Relaxed structures from a DFT study of N on O's site in amorphous In2O3

They can include metastable forms and reference structures, such as a clean host or a free molecule. Learned potentials proposed many of the starting structures, and made any amorphous part.

A periodic cell (72 In, 1 N and 107 O atoms, charge +1), relaxed in r2SCAN:
180
Lattice="13.5484 0 0 0 13.5484 0 0 0 13.5484" pbc="T T T"
In 0.361 2.433 0.009
In 4.09 11.261 0.187
O 5.052 5.096 0.259
In 9.574 6.322 0.294
In 12.925 6.43 0.498
O 0.79 11.256 0.569
In 11.266 3.64 0.75
O 0.971 0.568 0.884
N 3.905 5.814 0.944
O 9.799 8.297 1.032
O 12.98 8.5 1.047
O 11.226 10.63 1.043
In 12.551 12.401 1.217
In 4.356 7.983 1.296
In 9.17 10.382 1.343
O 5.886 11.165 1.266
O 2.455 8.987 1.421
In 6.772 5.65 1.488
In 2.961 0.489 1.566
In 9.363 0.82 1.639
O 4.383 2.093 1.571
O 11.279 5.641 1.615
O 8.338 12.539 1.677
O 1.001 5.904 1.752
O 13.102 3.059 1.927
O 6.295 7.637 1.976
O 8.684 5.287 2.127
O 3.266 11.94 2.053
O 10.295 2.643 2.291
O 11.244 0.034 2.391
O 7.762 1.964 2.597
In 1.617 10.784 2.571
In 12.129 9.407 2.796
In 1.487 7.536 2.915
O 5.778 4.58 3.032
In 3.745 5.138 3.002
O 13.246 11.526 2.996
In 6.823 11.957 3.045
In 5.814 2.025 3.155
O 2.237 3.743 3.218
O 8.241 10.24 3.183
In 0.301 4.5 3.269
In 10.123 6.404 3.304
In 11.987 1.801 3.376
O 3.526 7.422 3.384
O 5.476 13.48 3.388
In 7.057 8.595 3.634
O 2.527 0.384 3.651
In 8.862 3.455 3.666
O 0.563 9.163 3.68
O 11.785 7.521 3.794
O 11.064 10.448 4.226
O 5.61 10.527 4.221
In 3.871 12.368 4.175
O 8.684 7.505 4.317
In 2.622 2.216 4.497
O 2.77 10.55 4.5
O 12.697 3.405 4.58
O 0.767 6.229 4.634
O 10.05 4.888 4.721
In 12.238 12.14 4.744
O 4.659 2.361 4.841
O 12.822 0.558 4.86
O 10.01 2.049 5.046
O 5.921 7.52 5.021
In 4.269 8.908 4.994
O 7.831 12.43 5.026
O 7.274 3.67 5.075
In 5.995 5.381 5.137
In 9.269 10.828 5.072
O 3.917 5.147 5.173
In 12.403 6.953 5.673
In 1.102 9.655 5.675
In 9.105 0.436 5.966
In 11.207 3.695 6.008
In 2.37 6.157 6.034
O 0.203 11.456 6.03
O 7.916 9.664 6.142
O 10.481 12.362 6.089
O 1.57 2.474 6.201
O 2.598 8.232 6.249
In 6.152 11.343 6.164
O 4.635 12.92 6.199
In 8.414 7.509 6.356
In 5.464 1.623 6.553
In 13.504 1.192 6.675
O 13.111 8.606 6.661
O 4.944 9.745 6.838
O 7.216 5.813 6.937
O 7.454 1.319 6.988
O 12.259 5.371 7.034
O 10.45 7.429 6.978
In 7.813 3.672 7.08
O 12.267 2.645 7.569
O 5.874 3.456 7.721
O 9.736 3.966 7.687
O 1.835 5.062 7.674
In 2.65 3.034 7.858
O 7.089 11.932 7.943
O 1.48 0.172 7.951
O 4.041 1.495 8.041
In 0.522 11.777 8.041
In 3.444 12.998 7.951
In 11.586 8.996 8.083
O 9.652 0.55 8.193
In 3.559 8.891 8.19
O 2.449 10.946 8.198
O 12.594 13.361 8.156
O 4.333 6.862 8.329
In 7.897 10.048 8.262
O 9.965 10.389 8.251
In 10.826 12.313 8.329
O 7.991 7.928 8.438
In 10.63 5.914 8.497
In 13.461 4.402 8.565
In 6.321 6.521 8.789
In 7.652 0.158 8.884
O 12.589 10.631 8.934
In 10.579 2.424 9.062
O 1.068 2.706 9.279
O 11.936 7.433 9.44
O 1.941 8.076 9.456
O 3.486 3.945 9.568
O 11.605 4.359 9.643
In 2.763 6.051 9.556
In 0.219 0.798 9.783
In 5.421 3.114 9.752
O 4.407 9.748 9.877
O 3.707 12.819 9.983
O 6.305 1.235 10.076
O 0.706 5.543 10.213
O 6.405 4.948 10.294
O 9.407 6.052 10.309
O 7.68 9.987 10.339
O 11.875 1.469 10.363
O 8.925 2.721 10.403
In 2.819 10.975 10.369
In 0.199 7.604 10.515
In 8.709 8.017 10.562
O 0.88 12.177 10.559
O 10.835 12.28 10.563
O 6.583 7.62 10.685
O 8.114 13.002 10.817
In 12.578 11.192 10.979
In 2.347 2.91 11.067
In 9.143 11.217 11.198
In 5.808 9.579 11.342
In 4.863 0.088 11.432
In 8.248 4.533 11.412
O 10.165 9.329 11.376
O 4.3 2.229 11.549
In 11.571 5.138 11.495
O 3.609 5.953 11.482
O 1.1 1.272 11.661
In 7.883 1.41 11.747
O 13.109 9.367 11.787
In 11.128 0.535 12.019
In 5.566 6.405 12.041
O 5.486 11.556 12.079
O 2.661 10.465 12.368
O 7.063 3.211 12.58
O 11.369 6.92 12.591
O 0.962 7.211 12.623
O 12.56 12.632 12.647
In 1.29 12.883 12.66
O 9.967 4.482 12.75
O 5.055 8.354 12.908
O 6.243 0.626 12.986
O 2.038 3.598 12.985
O 12.878 4.533 13.013
O 7.593 6.088 13
O 8.353 10.774 13.05
O 9.331 0.637 13.088
In 2.287 5.646 13.08
In 11.324 8.981 13.111
O 3.382 13.231 13.097
In 1.131 9.294 13.291
O 11.91 1.89 13.352
In 5.253 2.677 13.362
In 7.037 12.302 13.454

A periodic cell (72 In, 1 N and 107 O atoms, charge +1), relaxed in HSE06:
180
Lattice="13.5484 0 0 0 13.5484 0 0 0 13.5484" pbc="T T T"
In 0.354 2.482 0.001
In 4.061 11.275 0.176
O 5.047 5.142 0.284
In 9.567 6.316 0.305
In 12.918 6.43 0.504
O 0.781 11.268 0.56
In 11.255 3.649 0.772
O 1.01 0.643 0.856
N 3.901 5.828 0.94
O 9.77 8.297 0.981
O 12.96 8.496 1.048
O 11.204 10.596 1.052
In 12.504 12.332 1.218
In 4.34 7.987 1.283
In 9.15 10.351 1.318
O 5.845 11.163 1.26
O 2.438 8.981 1.418
O 4.429 2.05 1.545
In 6.768 5.719 1.51
In 2.957 0.491 1.551
In 9.353 0.807 1.627
O 11.264 5.649 1.621
O 8.3 12.546 1.683
O 0.957 5.908 1.784
O 13.093 3.063 1.931
O 6.272 7.693 1.985
O 3.229 11.952 2.044
O 8.674 5.309 2.122
O 11.249 0.052 2.331
O 10.279 2.628 2.295
O 7.756 1.949 2.614
In 1.603 10.771 2.555
In 12.113 9.377 2.809
In 1.477 7.528 2.917
In 3.759 5.181 3.013
O 13.246 11.522 2.997
In 6.816 11.887 3.046
In 5.816 1.878 3.131
O 5.785 4.707 3.06
O 2.26 3.778 3.242
O 8.259 10.211 3.165
In 0.309 4.484 3.281
In 10.101 6.373 3.328
In 11.989 1.788 3.358
O 3.497 7.418 3.386
O 5.463 13.387 3.387
O 2.561 0.434 3.635
In 8.851 3.421 3.695
In 7.044 8.593 3.667
O 0.549 9.149 3.67
O 11.731 7.52 3.832
O 5.663 10.44 4.233
O 11.065 10.459 4.214
In 3.818 12.375 4.183
O 8.642 7.455 4.342
In 2.664 2.249 4.501
O 2.768 10.537 4.471
O 12.687 3.387 4.568
O 0.754 6.224 4.65
O 10.055 4.848 4.715
O 4.706 2.324 4.803
In 12.252 12.116 4.764
O 12.788 0.543 4.862
O 5.887 7.526 5.026
In 4.257 8.9 5.007
O 7.827 12.405 5.018
O 9.987 2.038 5.066
O 7.281 3.705 5.106
In 6.004 5.415 5.133
In 9.27 10.834 5.056
O 3.925 5.15 5.194
In 12.402 6.948 5.688
In 1.098 9.632 5.655
In 9.101 0.417 5.971
In 11.215 3.681 6.009
In 2.366 6.15 6.026
O 0.229 11.437 6.024
O 10.475 12.351 6.088
O 1.583 2.442 6.187
O 2.584 8.223 6.249
O 7.966 9.657 6.158
In 6.133 11.322 6.166
O 4.593 12.847 6.178
In 8.442 7.52 6.383
In 5.5 1.707 6.558
O 13.092 8.616 6.641
In 13.499 1.191 6.66
O 4.91 9.744 6.839
O 7.45 1.289 6.976
O 12.264 5.363 7.039
O 7.219 5.843 6.954
O 10.459 7.424 7.018
In 7.839 3.731 7.087
O 12.269 2.637 7.565
O 9.754 3.972 7.697
O 1.85 5.045 7.662
O 5.933 3.451 7.767
O 4.024 1.494 7.946
In 2.63 3.019 7.859
O 7.095 11.916 7.924
In 3.436 13.005 7.928
O 1.469 0.171 7.954
In 0.526 11.772 8.028
In 11.616 9.002 8.103
O 12.6 13.34 8.138
O 9.643 0.546 8.189
In 3.551 8.897 8.209
O 2.443 10.966 8.235
In 7.947 10.066 8.265
O 10.008 10.401 8.276
In 10.824 12.334 8.349
O 4.352 6.882 8.36
In 10.659 5.918 8.523
O 7.993 7.951 8.452
In 13.472 4.414 8.574
In 6.331 6.546 8.802
In 7.633 0.151 8.86
O 12.643 10.613 8.955
In 10.58 2.426 9.064
O 1.063 2.71 9.272
O 11.975 7.437 9.44
O 1.946 8.042 9.435
In 2.786 6.039 9.546
O 3.497 3.912 9.562
O 11.626 4.364 9.664
In 0.218 0.803 9.768
In 5.446 3.139 9.786
O 4.38 9.758 9.896
O 3.738 12.84 9.954
O 6.304 1.242 10.061
O 0.742 5.544 10.197
O 11.858 1.419 10.333
O 6.424 4.966 10.295
O 9.411 6.063 10.311
O 7.675 10.002 10.335
O 8.947 2.734 10.413
In 2.833 11.024 10.389
In 0.227 7.592 10.515
In 8.7 8.023 10.563
O 0.887 12.202 10.601
O 10.849 12.25 10.576
O 6.593 7.632 10.698
O 8.146 13.017 10.772
In 12.601 11.199 10.984
In 2.353 2.904 11.062
In 9.138 11.222 11.196
In 5.796 9.586 11.331
In 4.868 0.093 11.422
In 8.254 4.536 11.415
O 10.128 9.319 11.396
In 11.55 5.121 11.52
O 3.641 5.952 11.466
O 1.089 1.295 11.636
O 4.303 2.23 11.562
In 7.904 1.396 11.719
O 13.099 9.372 11.797
In 11.146 0.552 12.032
In 5.581 6.422 12.053
O 5.474 11.557 12.079
O 2.668 10.438 12.366
O 7.058 3.189 12.527
O 11.369 6.907 12.597
O 0.969 7.215 12.627
O 12.546 12.644 12.669
In 1.26 12.935 12.673
O 9.955 4.487 12.766
O 2.007 3.641 12.942
O 5.067 8.357 12.907
O 6.26 0.612 12.958
O 12.86 4.553 13.028
In 2.316 5.67 13.05
O 7.587 6.078 13.011
O 8.356 10.824 13.05
O 9.349 0.664 13.079
In 11.314 8.959 13.098
O 3.368 13.226 13.079
O 11.917 1.959 13.3
In 1.12 9.302 13.289
In 5.289 2.654 13.351
In 7.002 12.293 13.476

A periodic cell (72 In and 108 O atoms), relaxed in r2SCAN:
180
Lattice="13.5484 0 0 0 13.5484 0 0 0 13.5484" pbc="T T T"
In 0.436 2.511 0.114
O 5.232 4.853 0.058
In 9.644 6.304 0.188
In 4.01 11.261 0.215
In 12.936 6.476 0.531
O 0.805 11.323 0.594
In 11.282 3.629 0.722
O 1.073 0.664 0.923
O 9.805 8.264 1.034
O 12.935 8.564 0.99
O 11.193 10.648 0.955
In 12.518 12.331 1.221
In 6.805 5.478 1.277
O 5.826 11.05 1.289
O 3.312 6.328 1.402
In 4.451 8.163 1.376
O 2.497 9.134 1.371
In 9.182 10.371 1.371
O 11.238 5.644 1.546
In 3.053 0.55 1.597
In 9.361 0.777 1.642
O 4.42 2.203 1.565
O 8.304 12.504 1.685
O 0.784 5.956 1.941
O 6.351 7.449 1.869
O 13.071 3.086 1.992
O 8.667 5.259 2.103
O 3.268 11.997 2.075
O 10.307 2.61 2.249
O 11.252 13.546 2.406
O 7.785 1.935 2.594
In 1.655 10.789 2.613
In 3.795 4.826 2.757
In 12.209 9.349 2.817
O 5.805 4.504 2.939
In 1.794 7.486 2.89
O 13.231 11.431 3.004
In 6.764 11.967 3.038
O 2.187 3.646 3.14
In 5.843 2.067 3.167
In 10.159 6.389 3.248
O 8.114 10.191 3.157
O 5.446 -0.001 3.312
In 11.983 1.796 3.381
In 0.281 4.526 3.369
O 3.764 7.971 3.437
In 7.2 8.361 3.459
In 8.876 3.457 3.605
O 0.667 9.059 3.636
O 2.525 0.412 3.677
O 11.837 7.473 3.786
O 10.972 10.47 4.059
In 3.873 12.423 4.214
O 8.861 7.573 4.337
O 5.471 10.827 4.327
In 2.606 2.22 4.538
O 10.092 4.856 4.64
O 2.696 10.686 4.585
O 12.733 3.356 4.652
O 0.88 6.234 4.723
In 12.189 12.117 4.71
O 12.818 0.527 4.847
O 4.649 2.424 4.856
O 3.916 5.305 4.923
O 10.031 2.029 5.012
O 7.275 3.701 5.012
In 5.994 5.411 5.045
In 9.227 10.799 5.023
O 7.848 12.463 4.989
O 6.124 7.57 5.054
In 4.372 9.075 5.066
In 1.099 9.644 5.637
In 12.481 6.947 5.662
In 9.124 0.425 5.949
In 11.182 3.7 5.999
O 0.119 11.414 6.019
In 2.487 6.202 6.094
O 10.469 12.301 6.079
O 1.56 2.512 6.234
O 7.9 9.735 6.178
In 6.19 11.459 6.211
In 8.311 7.559 6.347
O 2.645 8.292 6.282
O 4.655 13.038 6.254
In 5.443 1.638 6.571
O 13.08 8.636 6.642
In 13.481 1.202 6.654
O 7.18 5.79 6.909
O 5.008 9.809 6.926
O 7.461 1.342 6.96
In 7.797 3.681 7.031
O 12.226 5.387 7.018
O 10.37 7.462 7.001
O 12.268 2.656 7.563
O 9.723 3.949 7.641
O 5.861 3.467 7.704
O 1.83 5.089 7.708
O 1.476 0.207 7.932
In 2.613 3.042 7.919
In 0.507 11.794 7.998
O 7.11 11.982 7.986
In 3.44 13.044 7.981
O 4.043 1.549 8.112
In 11.539 9.004 8.076
O 12.591 13.373 8.147
O 9.679 0.537 8.151
In 3.543 8.898 8.202
O 2.44 10.988 8.21
O 4.273 6.823 8.275
In 7.839 10.059 8.303
In 10.831 12.292 8.342
O 7.847 7.95 8.417
O 9.919 10.396 8.36
In 13.417 4.411 8.536
In 10.584 5.942 8.492
In 6.273 6.453 8.773
In 7.696 0.214 8.89
O 12.578 10.649 8.921
In 10.593 2.414 9.034
O 1.048 2.757 9.328
O 11.925 7.45 9.416
O 1.888 8.033 9.438
O 3.473 3.972 9.615
O 11.552 4.364 9.618
In 2.708 6.054 9.58
In 5.405 3.067 9.727
In 0.253 0.822 9.795
O 4.332 9.732 9.91
O 3.723 12.85 10
O 6.314 1.21 10.088
O 9.244 6.043 10.15
O 11.898 1.471 10.35
O 8.922 2.623 10.32
O 6.396 4.878 10.293
O 0.53 5.542 10.275
O 7.602 9.951 10.386
In 2.799 11.034 10.373
In 0.149 7.648 10.539
In 8.579 7.964 10.575
O 0.883 12.258 10.55
O 10.834 12.268 10.595
O 6.449 7.566 10.661
O 8.131 12.958 10.798
In 12.611 11.242 10.969
In 2.388 2.954 11.151
In 9.136 11.162 11.195
In 8.341 4.465 11.342
O 10.082 9.242 11.374
In 5.724 9.511 11.376
In 4.879 0.09 11.467
In 11.88 5.083 11.472
O 3.557 5.991 11.498
O 4.345 2.234 11.563
O 1.135 1.335 11.686
In 7.946 1.327 11.761
O 13.103 9.406 11.769
In 11.188 0.557 12.031
In 5.569 6.272 12.04
O 5.434 11.505 12.107
O 2.615 10.501 12.347
O 11.476 6.907 12.518
O 7.298 3.12 12.618
O 10.125 4.475 12.622
O 0.987 7.243 12.665
O 12.61 12.664 12.656
In 1.296 12.964 12.711
O 7.739 6.1 12.847
O 5.036 8.253 12.937
O 6.28 0.575 13.005
O 9.409 0.588 13.101
O 2.135 3.68 13.078
O 13.005 4.531 13.106
In 11.297 8.975 13.074
O 8.352 10.742 13.067
O 3.404 13.251 13.111
In 2.377 5.734 13.163
O 12.002 1.915 13.337
In 5.382 2.743 13.328
In 1.109 9.339 13.308
In 6.984 12.209 13.47

A periodic cell (72 In, 1 N and 107 O atoms, net moment 1 μB), relaxed in r2SCAN:
180
Lattice="13.5484 0 0 0 13.5484 0 0 0 13.5484" pbc="T T T"
In 0.482 2.53 0.12
O 5.261 4.728 0.061
In 9.628 6.364 0.179
In 3.906 11.3 0.342
In 12.895 6.655 0.655
O 11.084 10.8 0.699
O 0.776 11.373 0.73
In 11.289 3.701 0.755
O 1.049 0.702 0.958
N 3.096 6.241 1.026
O 12.909 8.72 1.036
O 9.844 8.286 1.117
O 2.78 9.559 1.131
In 12.485 12.296 1.218
In 6.779 5.491 1.327
In 4.273 8.045 1.287
O 5.75 11.12 1.341
In 9.193 10.405 1.437
O 4.441 2.286 1.503
In 9.329 0.785 1.612
O 11.236 5.687 1.567
In 2.988 0.665 1.727
In 3.737 4.362 1.722
O 8.284 12.514 1.699
O 6.226 7.444 1.83
O 13.042 3.1 1.96
O 8.663 5.297 2.104
O 0.712 6.046 2.085
O 10.318 2.614 2.216
O 3.168 12.161 2.226
O 11.254 0.041 2.315
O 7.788 2.031 2.481
In 1.66 10.797 2.68
O 5.568 4.513 2.876
In 12.232 9.349 2.918
O 2.239 3.723 3.019
O 7.993 10.162 3.143
O 13.171 11.381 3.054
In 6.709 11.99 3.051
In 5.889 2.116 3.171
O 5.448 0.068 3.284
In 10.126 6.466 3.25
In 1.73 7.295 3.308
In 11.964 1.786 3.371
In 0.312 4.454 3.384
O 3.624 8.003 3.379
In 7.073 8.327 3.444
In 8.914 3.506 3.565
O 0.712 9.056 3.664
O 2.687 0.79 3.829
O 10.792 10.554 3.825
O 11.821 7.503 3.856
O 8.757 7.573 4.335
O 5.386 10.885 4.341
In 3.821 12.589 4.27
O 10.186 4.879 4.594
In 2.882 2.706 4.661
O 12.758 3.299 4.668
O 2.66 10.763 4.652
In 12.106 12.11 4.712
O 12.761 0.507 4.818
O 4.899 2.467 4.929
O 7.313 3.832 4.91
In 5.742 5.309 4.945
O 0.863 6.147 4.907
O 10.02 2.038 4.984
O 5.909 7.499 4.965
In 4.299 9.123 5.025
In 9.138 10.762 4.988
O 7.807 12.458 4.988
O 3.778 4.86 5.482
In 12.416 6.93 5.745
In 1.069 9.691 5.693
In 9.131 0.411 5.929
In 11.193 3.706 6.002
O 0.036 11.42 6.014
O 10.413 12.238 6.049
O 1.588 2.648 6.234
O 7.84 9.7 6.174
In 6.145 11.448 6.213
In 2.519 6.202 6.317
O 2.603 8.299 6.255
O 4.662 13.067 6.284
In 8.26 7.523 6.355
In 13.529 1.277 6.547
O 13.008 8.671 6.628
In 5.487 1.605 6.657
O 7.511 1.352 6.937
In 7.799 3.738 6.936
O 7.084 5.804 6.875
O 4.977 9.785 6.918
O 10.332 7.443 7.005
O 12.195 5.376 7.082
O 12.289 2.674 7.565
O 9.718 3.957 7.621
O 1.466 0.277 7.834
O 5.939 3.445 7.75
In 2.615 3.1 7.948
O 1.717 5.134 7.886
In 0.46 11.857 7.982
O 7.052 11.967 7.988
In 3.403 13.096 7.965
O 12.559 13.422 8.029
O 9.68 0.518 8.136
O 4.04 1.584 8.147
In 11.467 9.029 8.08
O 2.413 11.016 8.128
O 4.188 6.817 8.236
In 3.507 8.923 8.191
In 7.789 10.048 8.308
O 7.792 7.94 8.411
O 9.854 10.415 8.373
In 10.839 12.292 8.354
In 10.565 5.935 8.534
In 13.378 4.395 8.621
In 6.21 6.396 8.748
In 7.709 0.181 8.867
O 12.497 10.69 8.88
In 10.596 2.413 9.009
O 1.065 2.784 9.387
O 11.894 7.479 9.412
O 1.82 8.05 9.397
In 2.669 6.083 9.608
In 0.264 0.846 9.729
In 5.436 3.031 9.733
O 3.503 3.958 9.651
O 11.538 4.374 9.7
O 4.206 9.713 9.959
O 3.708 12.883 9.983
O 6.348 1.172 10.082
O 9.175 6.035 10.131
O 11.899 1.415 10.271
O 8.961 2.622 10.32
In 2.718 11.093 10.288
O 0.799 12.316 10.269
O 6.365 4.856 10.35
O 0.462 5.599 10.44
O 7.523 9.944 10.396
In 0.087 7.763 10.542
O 6.347 7.526 10.61
In 8.471 7.939 10.564
O 10.792 12.283 10.633
O 8.105 12.899 10.785
In 12.605 11.346 10.936
In 2.483 2.849 11.175
In 9.109 11.122 11.229
In 8.376 4.461 11.351
O 9.986 9.181 11.359
In 5.659 9.49 11.376
In 4.895 0.017 11.483
In 12.008 5.125 11.547
O 3.46 5.955 11.497
O 4.43 2.173 11.567
O 1.191 1.271 11.663
In 8.035 1.268 11.714
O 13.027 9.532 11.771
In 11.284 0.63 12.038
In 5.486 6.23 12.027
O 5.326 11.462 12.162
O 2.322 10.931 12.276
O 7.444 3.064 12.635
O 10.2 4.557 12.638
O 11.48 6.969 12.572
O 0.878 7.483 12.613
O 12.724 12.76 12.641
In 1.376 12.968 12.765
In 1.912 5.679 12.855
O 7.711 6.079 12.867
O 5.014 8.188 12.886
O 6.358 0.532 12.977
O 12.082 2.269 13.036
In 11.25 9.045 13.04
O 9.516 0.634 13.087
O 2.254 3.585 13.143
O 8.302 10.683 13.105
O 13.316 4.799 13.16
O 3.469 13.341 13.245
In 5.565 2.592 13.279
In 1.077 9.49 13.311
In 6.929 12.134 13.496

A periodic cell (72 In, 1 N and 107 O atoms, net moment 1 μB), relaxed in HSE06:
180
Lattice="13.5484 0 0 0 13.5484 0 0 0 13.5484" pbc="T T T"
In 0.485 2.564 0.129
O 5.276 4.741 0.07
In 9.631 6.358 0.186
In 3.89 11.3 0.338
In 12.892 6.66 0.67
O 11.03 10.785 0.693
O 0.747 11.374 0.737
In 11.277 3.7 0.772
O 1.096 0.755 0.932
N 3.11 6.221 1.004
O 9.801 8.292 1.049
O 12.882 8.719 1.057
O 2.771 9.563 1.107
In 12.435 12.245 1.221
In 6.784 5.523 1.335
In 4.26 8.04 1.276
O 5.731 11.139 1.342
In 9.126 10.365 1.363
O 4.456 2.297 1.49
In 9.323 0.777 1.601
O 11.225 5.691 1.571
In 3.009 0.658 1.71
O 8.265 12.515 1.681
In 3.773 4.382 1.76
O 6.214 7.464 1.846
O 13.034 3.096 1.961
O 8.656 5.289 2.118
O 0.692 6.053 2.116
O 10.305 2.609 2.218
O 3.142 12.155 2.214
O 11.256 0.062 2.267
O 7.791 2.002 2.523
In 1.638 10.8 2.673
O 5.583 4.539 2.879
O 2.265 3.746 3.045
In 12.226 9.322 2.956
In 5.879 2.063 3.147
O 8.025 10.139 3.127
O 13.151 11.374 3.057
In 6.722 11.963 3.054
O 5.45 0.03 3.262
In 10.123 6.413 3.284
In 1.703 7.297 3.329
In 11.947 1.777 3.376
In 0.321 4.437 3.377
O 3.583 8.012 3.358
In 7.085 8.318 3.461
In 8.899 3.48 3.587
O 0.7 9.057 3.675
O 2.72 0.781 3.801
O 11.8 7.472 3.885
O 10.858 10.499 3.96
In 3.827 12.566 4.248
O 5.396 10.865 4.34
O 8.733 7.508 4.351
O 12.74 3.306 4.647
O 10.173 4.836 4.607
O 2.657 10.753 4.626
In 2.888 2.674 4.654
O 12.752 0.502 4.823
In 12.136 12.089 4.759
O 4.906 2.445 4.899
O 7.319 3.87 4.938
In 5.745 5.326 4.938
O 0.869 6.146 4.924
O 5.87 7.5 4.929
O 10.017 2.024 4.991
In 4.288 9.109 5.011
In 9.147 10.776 4.996
O 7.808 12.436 4.98
O 3.804 4.874 5.505
In 1.082 9.683 5.694
In 12.437 6.923 5.762
In 9.129 0.407 5.937
In 11.199 3.696 6.012
O 0.076 11.413 6.033
O 10.411 12.263 6.048
O 1.598 2.619 6.219
O 7.87 9.682 6.171
In 6.125 11.434 6.215
In 2.52 6.192 6.317
O 2.603 8.287 6.26
O 4.65 13.049 6.269
In 8.304 7.525 6.381
In 13.521 1.268 6.552
In 5.499 1.617 6.638
O 13.015 8.669 6.62
O 7.498 1.309 6.925
In 7.807 3.786 6.948
O 7.094 5.839 6.903
O 4.946 9.782 6.898
O 10.347 7.435 7.041
O 12.202 5.372 7.093
O 12.288 2.67 7.564
O 9.724 3.954 7.628
O 1.457 0.276 7.838
O 5.976 3.419 7.755
In 2.597 3.086 7.943
O 1.73 5.124 7.887
In 3.394 13.107 7.946
In 0.466 11.853 8.002
O 7.064 11.951 7.966
O 12.561 13.41 8.021
O 9.67 0.519 8.147
O 4.028 1.588 8.08
In 11.496 9.033 8.082
In 3.507 8.927 8.203
O 2.418 11.031 8.152
O 4.208 6.838 8.274
In 7.836 10.06 8.296
O 9.887 10.421 8.338
O 7.803 7.963 8.423
In 10.839 12.308 8.37
In 13.384 4.401 8.636
In 10.59 5.942 8.565
In 7.69 0.174 8.849
In 6.223 6.431 8.764
O 12.509 10.688 8.886
In 10.593 2.415 9.018
O 1.053 2.778 9.375
O 11.916 7.497 9.417
O 1.82 8.023 9.389
O 3.501 3.928 9.641
In 2.685 6.077 9.602
In 0.255 0.84 9.723
In 5.447 3.05 9.729
O 11.555 4.381 9.718
O 4.182 9.708 9.982
O 3.743 12.891 9.957
O 6.35 1.189 10.062
O 9.182 6.051 10.141
O 11.886 1.385 10.263
O 8.983 2.649 10.337
O 6.365 4.874 10.343
In 2.736 11.129 10.299
O 0.784 12.314 10.253
O 0.463 5.6 10.445
O 7.52 9.961 10.375
In 0.105 7.756 10.548
O 6.373 7.537 10.632
In 8.478 7.957 10.555
O 10.792 12.252 10.632
O 8.121 12.925 10.759
In 12.607 11.348 10.937
In 2.478 2.825 11.157
In 9.091 11.138 11.224
In 8.381 4.473 11.359
O 9.956 9.194 11.378
In 5.661 9.498 11.368
In 4.889 0.031 11.478
O 3.467 5.958 11.487
O 1.205 1.24 11.626
O 4.428 2.174 11.56
In 12.016 5.118 11.572
In 8.04 1.278 11.692
O 13.014 9.539 11.779
In 5.486 6.242 12.031
In 11.308 0.664 12.061
O 5.303 11.462 12.163
O 2.286 10.963 12.272
O 7.426 3.063 12.598
O 11.487 6.964 12.583
O 0.887 7.501 12.618
O 10.207 4.563 12.653
O 12.71 12.768 12.657
In 1.916 5.689 12.837
In 1.361 12.985 12.786
O 7.718 6.063 12.887
O 5.027 8.193 12.887
O 6.356 0.542 12.95
O 12.105 2.332 13.003
In 11.242 9.033 13.033
O 9.53 0.689 13.077
O 2.221 3.595 13.082
O 8.242 10.719 13.072
O 13.331 4.837 13.172
O 3.47 13.334 13.244
In 5.558 2.619 13.255
In 1.059 9.505 13.308
In 6.884 12.158 13.506
